Relaxed surfaces of CrNTi (P4/nmm)

Miller indices refer to the conventional cell with roughly a = 3.0 Å, c = 7.3 Å. A slab's termination, or an adsorbate's site, needn't be the most stable one. Unless it was free, the lattice is the bulk crystal's, which may come from another functional.

A (001) slab (4 Cr, 4 N and 4 Ti atoms, net moment 0.5 μB), relaxed in r2SCAN:
12
Lattice="2.9907 0 0 0 2.9907 0 0 0 27.0577" pbc="T T F"
N 2.243 2.243 7.312
Ti 0.748 0.748 7.546
Cr 2.243 2.243 9.334
Cr 0.748 0.748 10.547
N 0.748 0.748 12.507
Ti 2.243 2.243 12.491
Ti 0.748 0.748 14.566
N 2.243 2.243 14.551
Cr 2.243 2.243 16.511
Cr 0.748 0.748 17.723
Ti 2.243 2.243 19.511
N 0.748 0.748 19.745
